Relaxed structures: P21/m NbSe3(001) on R-3m RbNdS2(0001)

4 cells of NbSe3(001) on 10 of RbNdS2(0001), with [1-10] along [5-1-40]; the film is strained by +4.0% and +3.9% in the plane and −1.7% along its normal. The learned potential PET-MAD placed the film on the substrate, for up to three pairs of terminations. DFT then relaxed up to 6 Å on each side of the interface, with the rest of the substrate held and the rest of the film rigid, and the same atoms of each slab alone.

The interface (24 Nb, 30 Nd, 30 Rb, 60 S and 72 Se atoms), relaxed in r2SCAN+rVV10:
216
Lattice="-2.0979 -10.901 0 12.5874 -7.2673 0 0 0 51.2" pbc="T T F"
Rb 2.067 -10.918 6.696
Rb 10.459 -10.918 6.696
Rb -0.031 -7.284 6.696
Rb 8.361 -7.284 6.696
Rb 6.263 -3.65 6.696
S 10.503 -15.735 8.735
S 0.014 -12.101 8.735
S 4.167 -12.126 8.686
S 8.406 -12.101 8.735
S 2.069 -8.492 8.686
S 6.308 -8.468 8.735
S 10.461 -8.492 8.686
S -0.029 -4.859 8.686
S 8.363 -4.859 8.686
S 4.21 -4.834 8.735
Nd 8.402 -16.949 10.24
Nd 6.304 -13.315 10.24
Nd 4.206 -9.681 10.24
Nd 2.108 -6.048 10.24
Nd 0.011 -2.414 10.24
Nd 10.47 -13.331 10.313
Nd -0.02 -9.697 10.313
Nd 8.372 -9.697 10.313
Nd 6.274 -6.064 10.313
Nd 4.176 -2.43 10.313
S 4.213 -14.521 11.854
S 8.368 -14.546 11.852
S 2.115 -10.887 11.854
S 6.27 -10.912 11.852
S 10.507 -10.887 11.854
S 0.018 -7.253 11.854
S 4.172 -7.279 11.852
S 8.409 -7.253 11.854
S 12.564 -7.279 11.852
S 2.074 -3.645 11.852
Rb 10.49 -15.746 14.109
Rb 4.196 -12.112 14.109
Rb 8.392 -12.112 14.109
Rb 2.098 -8.479 14.109
Rb 6.294 -8.479 14.109
Rb 10.49 -8.479 14.109
Rb 0 -4.845 14.109
Rb 4.196 -4.845 14.109
Rb 8.392 -4.845 14.109
Rb 2.098 -1.211 14.109
S 6.294 -13.323 16.402
S 10.49 -13.323 16.402
S 0 -9.69 16.402
S 4.196 -9.69 16.402
S 8.392 -9.69 16.402
S 2.098 -6.056 16.402
S 6.294 -6.056 16.402
S 10.49 -6.056 16.402
S 0 -2.422 16.402
S 4.196 -2.422 16.402
Nd 8.392 -14.535 17.928
Nd 2.098 -10.901 17.928
Nd 6.294 -10.901 17.928
Nd 10.49 -10.901 17.928
Nd 0 -7.267 17.928
Nd 4.196 -7.267 17.928
Nd 8.392 -7.267 17.928
Nd 2.098 -3.634 17.928
Nd 6.294 -3.634 17.928
Nd 0 0 17.928
S 10.49 -15.746 19.453
S 4.196 -12.112 19.453
S 8.392 -12.112 19.453
S 2.098 -8.479 19.453
S 6.294 -8.479 19.453
S 10.49 -8.479 19.453
S 0 -4.845 19.453
S 4.196 -4.845 19.453
S 8.392 -4.845 19.453
S 2.098 -1.211 19.453
Rb 6.294 -13.323 21.746
Rb 10.49 -13.323 21.746
Rb 0 -9.69 21.746
Rb 4.196 -9.69 21.746
Rb 8.392 -9.69 21.746
Rb 2.098 -6.056 21.746
Rb 6.294 -6.056 21.746
Rb 10.49 -6.056 21.746
Rb 0 -2.422 21.746
Rb 4.196 -2.422 21.746
S 8.396 -14.527 24.034
S 2.082 -10.923 24.015
S 6.302 -10.903 24.001
S 10.465 -10.885 24.024
S -0.019 -7.277 24.005
S 4.207 -7.264 23.987
S 8.396 -7.271 24.017
S 2.117 -3.618 24.014
S 6.3 -3.646 24.017
S 0.002 -0.006 24.05
Nd 4.207 -12.113 25.546
Nd 2.11 -8.479 25.518
Nd 6.29 -8.484 25.501
Nd 0.005 -4.825 25.523
Nd 10.46 -15.755 25.608
Nd 8.374 -12.115 25.602
Nd 10.486 -8.462 25.627
Nd 4.2 -4.857 25.581
Nd 8.413 -4.856 25.593
Nd 2.071 -1.235 25.608
S 6.273 -13.319 27.03
S 0.028 -9.677 27.039
S 2.101 -6.063 26.975
S 10.478 -6.052 27.043
S 2.138 -13.344 27.062
S 10.508 -13.284 27.056
S 4.187 -9.687 27.062
S 8.346 -9.678 27.09
S 6.291 -6.091 27.072
S -0.025 -2.46 27.07
Rb 0.094 -7.195 29.054
Rb 4.354 -14.568 29.213
Rb 1.955 -11.021 29.177
Rb 10.39 -10.892 29.281
Rb 6.254 -8.471 29.36
Se 7.625 -12.283 31.609
Se 10.817 -13.996 31.747
Se 4.505 -10.447 31.665
Se 1.448 -8.559 31.78
Se 9.284 -16.744 32.278
Se 6.117 -14.967 32.288
Se 2.968 -13.124 32.286
Se -0.152 -11.28 32.289
Se 11.553 -9.187 32.366
Se 8.396 -7.392 32.364
Se 5.229 -5.597 32.369
Se 2.091 -3.757 32.361
Nb 8.592 -14.259 33.039
Nb 5.478 -12.461 33.033
Nb 2.332 -10.62 33.091
Nb -0.833 -8.791 33.068
Nb 10.38 -7.576 34.145
Nb 4.074 -3.961 34.144
Nb 0.945 -2.127 34.143
Nb 7.215 -5.781 34.152
Se 10.974 -10.186 34.526
Se 7.823 -8.383 34.538
Se 1.518 -4.74 34.517
Se 4.661 -6.571 34.57
Se 7.486 -12.585 34.745
Se 10.615 -14.401 34.779
Se 4.358 -10.78 34.765
Se 1.184 -8.949 34.798
Se 4.441 -14.233 34.949
Se 7.584 -16.042 34.951
Se 1.301 -12.412 34.96
Se -1.849 -10.584 34.955
Se 10.345 -7.633 36.907
Se 7.198 -5.816 36.907
Se 4.051 -3.999 36.907
Se 0.904 -2.183 36.907
Se 10.458 -11.053 37.142
Se 7.311 -9.236 37.142
Se 4.164 -7.419 37.142
Se 1.017 -5.602 37.142
Se 10.125 -15.298 37.208
Se 6.978 -13.481 37.208
Se 3.831 -11.664 37.208
Se 0.685 -9.847 37.208
Nb 7.581 -16.061 37.667
Nb 4.434 -14.244 37.667
Nb 1.287 -12.427 37.667
Nb -1.86 -10.611 37.667
Nb 9.296 -9.436 38.901
Nb 6.15 -7.619 38.901
Nb 3.003 -5.802 38.901
Nb -0.144 -3.986 38.901
Se 9.567 -16.27 39.435
Se 6.42 -14.453 39.435
Se 3.273 -12.636 39.435
Se 0.126 -10.819 39.435
Se 11.803 -8.731 39.53
Se 8.657 -6.914 39.53
Se 5.51 -5.097 39.53
Se 2.363 -3.28 39.53
Se 10.006 -11.819 39.893
Se 6.859 -10.002 39.893
Se 3.712 -8.185 39.893
Se 0.565 -6.368 39.893
Se 9.362 -9.311 41.736
Se 6.215 -7.494 41.736
Se 3.068 -5.678 41.736
Se -0.079 -3.861 41.736
Se 12.426 -7.653 41.969
Se 9.279 -5.836 41.969
Se 6.133 -4.019 41.969
Se 2.986 -2.202 41.969
Se 10.68 -14.293 42.189
Se 7.533 -12.476 42.189
Se 4.386 -10.659 42.189
Se 1.239 -8.842 42.189
Nb 10.08 -11.697 42.606
Nb 6.933 -9.881 42.606
Nb 3.787 -8.064 42.606
Nb 0.64 -6.247 42.606
Nb 10.309 -7.676 43.58
Nb 7.162 -5.859 43.58
Nb 4.015 -4.042 43.58
Nb 0.868 -2.225 43.58
Se 11.161 -13.469 44.308
Se 8.014 -11.652 44.308
Se 4.867 -9.835 44.308
Se 1.72 -8.018 44.308
Se 7.5 -16.172 44.414
Se 4.353 -14.356 44.414
Se 1.206 -12.539 44.414
Se -1.941 -10.722 44.414
Se 11.057 -10.021 44.559
Se 7.91 -8.204 44.559
Se 4.763 -6.388 44.559
Se 1.616 -4.571 44.559

The strained slab of P21/m NbSe3(001) alone (24 Nb and 72 Se atoms), relaxed in r2SCAN+rVV10:
96
Lattice="-2.0979 -10.901 0 12.5874 -7.2673 0 0 0 25.92" pbc="T T F"
Se 10.846 -14.043 6.509
Se 7.699 -12.227 6.508
Se 4.552 -10.41 6.51
Se 1.405 -8.593 6.508
Se 9.287 -16.734 7.076
Se 6.14 -14.918 7.075
Se 2.993 -13.1 7.076
Se -0.154 -11.284 7.075
Se 11.56 -9.163 7.17
Se 8.414 -7.347 7.17
Se 5.267 -5.529 7.17
Se 2.12 -3.713 7.17
Nb 8.628 -14.241 7.843
Nb 5.483 -12.425 7.843
Nb 2.334 -10.607 7.843
Nb -0.811 -8.791 7.843
Nb 10.384 -7.565 8.941
Nb 7.238 -5.748 8.941
Nb 4.091 -3.931 8.941
Nb 0.944 -2.115 8.941
Se 10.979 -10.167 9.318
Se 7.832 -8.35 9.318
Se 4.685 -6.533 9.318
Se 1.538 -4.716 9.318
Se 10.643 -14.387 9.57
Se 7.497 -12.569 9.571
Se 4.349 -10.753 9.57
Se 1.203 -8.936 9.571
Se 7.601 -16.02 9.753
Se 4.454 -14.203 9.753
Se 1.307 -12.386 9.753
Se -1.84 -10.57 9.753
Se 10.348 -7.623 11.701
Se 7.202 -5.806 11.701
Se 4.055 -3.989 11.701
Se 0.908 -2.172 11.701
Se 10.462 -11.042 11.937
Se 7.315 -9.226 11.937
Se 4.168 -7.409 11.937
Se 1.021 -5.592 11.937
Se 10.129 -15.287 12.003
Se 6.982 -13.471 12.003
Se 3.835 -11.654 12.003
Se 0.689 -9.837 12.003
Nb 7.585 -16.051 12.462
Nb 4.438 -14.234 12.462
Nb 1.291 -12.417 12.462
Nb -1.856 -10.6 12.462
Nb 9.3 -9.426 13.696
Nb 6.153 -7.609 13.696
Nb 3.007 -5.792 13.696
Nb -0.14 -3.975 13.696
Se 9.571 -16.259 14.23
Se 6.424 -14.442 14.23
Se 3.277 -12.626 14.23
Se 0.13 -10.809 14.23
Se 11.807 -8.72 14.325
Se 8.661 -6.903 14.325
Se 5.514 -5.087 14.325
Se 2.367 -3.27 14.325
Se 10.01 -11.809 14.688
Se 6.863 -9.992 14.688
Se 3.716 -8.175 14.688
Se 0.569 -6.358 14.688
Se 9.366 -9.301 16.531
Se 6.219 -7.484 16.531
Se 3.072 -5.667 16.531
Se -0.075 -3.85 16.531
Se 12.43 -7.642 16.764
Se 9.283 -5.826 16.764
Se 6.136 -4.009 16.764
Se 2.99 -2.192 16.764
Se 10.684 -14.282 16.984
Se 7.537 -12.465 16.984
Se 4.39 -10.649 16.984
Se 1.243 -8.832 16.984
Nb 10.084 -11.687 17.401
Nb 6.937 -9.87 17.401
Nb 3.79 -8.053 17.401
Nb 0.644 -6.237 17.401
Nb 10.313 -7.665 18.375
Nb 7.166 -5.849 18.375
Nb 4.019 -4.032 18.375
Nb 0.872 -2.215 18.375
Se 11.165 -13.458 19.103
Se 8.018 -11.641 19.103
Se 4.871 -9.825 19.103
Se 1.724 -8.008 19.103
Se 7.504 -16.162 19.209
Se 4.357 -14.345 19.209
Se 1.21 -12.528 19.209
Se -1.937 -10.711 19.209
Se 11.06 -10.011 19.353
Se 7.914 -8.194 19.353
Se 4.767 -6.377 19.353
Se 1.62 -4.56 19.353

The interface (24 Nb, 30 Nd, 30 Rb, 60 S and 72 Se atoms), relaxed in r2SCAN+rVV10:
216
Lattice="-2.0979 -10.901 0 12.5874 -7.2673 0 0 0 51.2" pbc="T T F"
Rb 2.067 -10.918 6.535
Rb 10.459 -10.918 6.535
Rb -0.031 -7.284 6.535
Rb 8.361 -7.284 6.535
Rb 6.263 -3.65 6.535
S 4.167 -12.126 8.525
S 2.069 -8.492 8.525
S 10.461 -8.492 8.525
S -0.029 -4.859 8.525
S 8.363 -4.859 8.525
S 10.503 -15.735 8.574
S 0.014 -12.101 8.574
S 8.406 -12.101 8.574
S 6.308 -8.468 8.574
S 4.21 -4.834 8.574
Nd 8.402 -16.949 10.079
Nd 6.304 -13.315 10.079
Nd 4.206 -9.681 10.079
Nd 2.108 -6.048 10.079
Nd 0.011 -2.414 10.079
Nd 10.47 -13.331 10.152
Nd -0.02 -9.697 10.152
Nd 8.372 -9.697 10.152
Nd 6.274 -6.064 10.152
Nd 4.176 -2.43 10.152
S 4.213 -14.521 11.694
S 8.368 -14.546 11.692
S 2.115 -10.887 11.694
S 6.27 -10.912 11.692
S 10.507 -10.887 11.694
S 0.018 -7.253 11.694
S 4.172 -7.279 11.692
S 8.409 -7.253 11.694
S 12.564 -7.279 11.692
S 2.074 -3.645 11.692
Rb 10.49 -15.746 13.948
Rb 4.196 -12.112 13.948
Rb 8.392 -12.112 13.948
Rb 2.098 -8.479 13.948
Rb 6.294 -8.479 13.948
Rb 10.49 -8.479 13.948
Rb 0 -4.845 13.948
Rb 4.196 -4.845 13.948
Rb 8.392 -4.845 13.948
Rb 2.098 -1.211 13.948
S 6.294 -13.323 16.241
S 10.49 -13.323 16.241
S 0 -9.69 16.241
S 4.196 -9.69 16.241
S 8.392 -9.69 16.241
S 2.098 -6.056 16.241
S 6.294 -6.056 16.241
S 10.49 -6.056 16.241
S 0 -2.422 16.241
S 4.196 -2.422 16.241
Nd 8.392 -14.535 17.767
Nd 2.098 -10.901 17.767
Nd 6.294 -10.901 17.767
Nd 10.49 -10.901 17.767
Nd 0 -7.267 17.767
Nd 4.196 -7.267 17.767
Nd 8.392 -7.267 17.767
Nd 2.098 -3.634 17.767
Nd 6.294 -3.634 17.767
Nd 0 0 17.767
S 10.49 -15.746 19.293
S 4.196 -12.112 19.293
S 8.392 -12.112 19.293
S 2.098 -8.479 19.293
S 6.294 -8.479 19.293
S 10.49 -8.479 19.293
S 0 -4.845 19.293
S 4.196 -4.845 19.293
S 8.392 -4.845 19.293
S 2.098 -1.211 19.293
Rb 6.294 -13.323 21.586
Rb 10.49 -13.323 21.586
Rb 0 -9.69 21.586
Rb 4.196 -9.69 21.586
Rb 8.392 -9.69 21.586
Rb 2.098 -6.056 21.586
Rb 6.294 -6.056 21.586
Rb 10.49 -6.056 21.586
Rb 0 -2.422 21.586
Rb 4.196 -2.422 21.586
S 10.485 -10.9 23.83
S 8.415 -14.542 23.86
S -2.074 -10.889 23.879
S 2.077 -10.906 23.857
S 6.307 -10.872 23.855
S -0.026 -7.288 23.86
S 8.367 -7.277 23.856
S 4.215 -7.249 23.877
S 2.132 -3.61 23.871
S 6.28 -3.642 23.857
Nd 6.31 -15.749 25.382
Nd 4.21 -12.092 25.364
Nd 8.391 -12.12 25.398
Nd 2.108 -8.468 25.383
Nd 6.264 -8.483 25.446
Nd 10.501 -8.467 25.377
Nd 0.018 -4.833 25.354
Nd 10.459 -15.764 25.469
Nd 4.192 -4.844 25.462
Nd 2.085 -1.217 25.454
S 6.3 -13.314 26.825
S 2.147 -13.308 26.931
S 10.514 -13.303 26.89
S 0.02 -9.66 26.932
S 4.163 -9.708 26.895
S 8.408 -9.695 26.877
S 2.077 -6.055 26.854
S 10.433 -6.092 26.913
S 6.322 -6.021 26.943
S -0.022 -2.438 26.87
Rb 4.417 -14.364 29.031
Rb 2.037 -10.933 29.008
Rb 10.495 -10.903 28.98
Rb 8.226 -7.441 29.037
Rb 0.065 -7.135 28.992
Se 7.57 -12.291 30.861
Se 0.924 -9.254 31.821
Se 10.357 -14.699 31.939
Se 4.121 -11.033 31.878
Se 2.676 -6.217 31.859
Se 9.059 -9.742 31.959
Se 5.786 -8.181 32.009
Se -0.529 -4.576 32.016
Se 2.531 -2.838 32.149
Se 12.042 -8.244 32.181
Se 8.916 -6.357 32.235
Se 5.68 -4.749 32.186
Nb 6.72 -10.681 32.645
Nb 9.411 -12.244 32.702
Nb 3.21 -8.572 32.828
Nb 0.382 -6.978 32.871
Nb 9.983 -8.171 33.914
Nb 6.816 -6.478 33.892
Nb 3.602 -4.599 33.866
Nb 0.458 -2.799 33.868
Se 10.659 -14.147 34.243
Se 4.447 -10.56 34.195
Se 7.485 -12.461 34.286
Se 12.552 -7.431 34.293
Se 6.18 -3.831 34.259
Se 3.033 -1.998 34.255
Se 9.338 -5.574 34.373
Se 1.309 -8.684 34.629
Se 10.609 -10.622 34.695
Se 7.535 -8.85 34.711
Se 4.347 -6.992 34.736
Se 1.203 -5.193 34.753
Se 10.012 -8.11 36.592
Se 6.865 -6.293 36.592
Se 3.718 -4.476 36.592
Se 0.572 -2.659 36.592
Se 11.366 -13.014 36.956
Se 8.22 -11.198 36.956
Se 5.073 -9.381 36.956
Se 1.926 -7.564 36.956
Se 8.361 -14.558 37.053
Se 5.214 -12.741 37.053
Se 2.067 -10.924 37.053
Se -1.08 -9.107 37.053
Nb 10.721 -10.487 37.587
Nb 7.574 -8.67 37.587
Nb 4.427 -6.853 37.587
Nb 1.28 -5.036 37.587
Nb 10.344 -14.762 38.821
Nb 7.197 -12.946 38.821
Nb 4.05 -11.129 38.821
Nb 0.903 -9.312 38.821
Se 7.799 -15.526 39.273
Se 4.652 -13.709 39.273
Se 1.505 -11.892 39.273
Se -1.642 -10.075 39.273
Se 9.561 -8.88 39.35
Se 6.414 -7.063 39.35
Se 3.267 -5.246 39.35
Se 0.12 -3.429 39.35
Se 9.68 -12.296 39.585
Se 6.533 -10.479 39.585
Se 3.386 -8.662 39.585
Se 0.239 -6.846 39.585
Se 10.33 -14.8 41.531
Se 7.184 -12.983 41.531
Se 4.037 -11.166 41.531
Se 0.89 -9.349 41.531
Se 12.515 -7.373 41.678
Se 9.368 -5.557 41.678
Se 6.221 -3.74 41.678
Se 3.074 -1.923 41.678
Se 9.041 -9.768 41.944
Se 5.894 -7.951 41.944
Se 2.748 -6.134 41.944
Se -0.399 -4.317 41.944
Nb 9.647 -12.348 42.336
Nb 6.5 -10.531 42.336
Nb 3.353 -8.715 42.336
Nb 0.206 -6.898 42.336
Nb 9.297 -16.584 43.386
Nb 6.15 -14.768 43.386
Nb 3.003 -12.951 43.386
Nb -0.144 -11.134 43.386
Se 8.469 -10.76 44.101
Se 5.323 -8.943 44.101
Se 2.176 -7.126 44.101
Se -0.971 -5.309 44.101
Se 8.632 -14.097 44.177
Se 5.485 -12.28 44.177
Se 2.338 -10.464 44.177
Se -0.809 -8.647 44.177
Se 12.355 -7.662 44.746
Se 9.208 -5.846 44.746
Se 6.061 -4.029 44.746
Se 2.914 -2.212 44.746

The strained slab of P21/m NbSe3(001) alone (24 Nb and 72 Se atoms), relaxed in r2SCAN+rVV10:
96
Lattice="-2.0979 -10.901 0 12.5874 -7.2673 0 0 0 25.92" pbc="T T F"
Se 8.957 -9.926 6.576
Se 5.814 -8.101 6.569
Se 2.664 -6.291 6.576
Se -0.479 -4.468 6.569
Se 10.416 -14.666 6.657
Se 7.269 -12.846 6.661
Se 4.121 -11.031 6.657
Se 0.976 -9.212 6.66
Se 12.009 -8.276 6.793
Se 8.863 -6.46 6.793
Se 5.716 -4.642 6.793
Se 2.569 -2.825 6.793
Nb 9.708 -12.276 7.545
Nb 6.545 -10.45 7.544
Nb 3.411 -8.642 7.545
Nb 0.254 -6.819 7.545
Nb 9.932 -8.241 8.499
Nb 6.786 -6.423 8.5
Nb 3.638 -4.607 8.5
Nb 0.492 -2.789 8.499
Se 12.486 -7.448 8.908
Se 9.34 -5.632 8.908
Se 6.193 -3.814 8.908
Se 3.046 -1.997 8.908
Se 10.721 -14.139 9.128
Se 7.57 -12.327 9.109
Se 4.426 -10.505 9.128
Se 1.277 -8.692 9.113
Se 10.657 -10.617 9.393
Se 7.51 -8.8 9.393
Se 4.364 -6.982 9.393
Se 1.217 -5.166 9.393
Se 10.009 -8.115 11.222
Se 6.862 -6.298 11.222
Se 3.715 -4.481 11.222
Se 0.568 -2.664 11.222
Se 11.363 -13.02 11.587
Se 8.216 -11.203 11.587
Se 5.069 -9.386 11.587
Se 1.923 -7.57 11.587
Se 8.357 -14.563 11.683
Se 5.211 -12.746 11.683
Se 2.064 -10.93 11.683
Se -1.083 -9.113 11.683
Nb 10.718 -10.492 12.217
Nb 7.571 -8.675 12.217
Nb 4.424 -6.859 12.217
Nb 1.277 -5.042 12.217
Nb 10.34 -14.768 13.451
Nb 7.193 -12.951 13.451
Nb 4.046 -11.134 13.451
Nb 0.9 -9.317 13.451
Se 7.795 -15.531 13.903
Se 4.648 -13.714 13.903
Se 1.502 -11.898 13.903
Se -1.645 -10.081 13.903
Se 9.557 -8.885 13.98
Se 6.411 -7.068 13.98
Se 3.264 -5.251 13.98
Se 0.117 -3.435 13.98
Se 9.677 -12.302 14.215
Se 6.53 -10.485 14.215
Se 3.383 -8.668 14.215
Se 0.236 -6.851 14.215
Se 10.327 -14.805 16.161
Se 7.18 -12.988 16.161
Se 4.033 -11.171 16.161
Se 0.886 -9.355 16.161
Se 12.511 -7.379 16.309
Se 9.364 -5.562 16.309
Se 6.218 -3.745 16.309
Se 3.071 -1.928 16.309
Se 9.038 -9.774 16.575
Se 5.891 -7.957 16.575
Se 2.744 -6.14 16.575
Se -0.403 -4.323 16.575
Nb 9.643 -12.354 16.966
Nb 6.497 -10.537 16.966
Nb 3.35 -8.72 16.966
Nb 0.203 -6.903 16.966
Nb 9.293 -16.59 18.016
Nb 6.147 -14.773 18.016
Nb 3 -12.956 18.016
Nb -0.147 -11.139 18.016
Se 8.466 -10.765 18.732
Se 5.319 -8.948 18.732
Se 2.172 -7.132 18.732
Se -0.975 -5.315 18.732
Se 8.629 -14.103 18.807
Se 5.482 -12.286 18.807
Se 2.335 -10.469 18.807
Se -0.812 -8.652 18.807
Se 12.352 -7.668 19.376
Se 9.205 -5.851 19.376
Se 6.058 -4.034 19.376
Se 2.911 -2.217 19.376
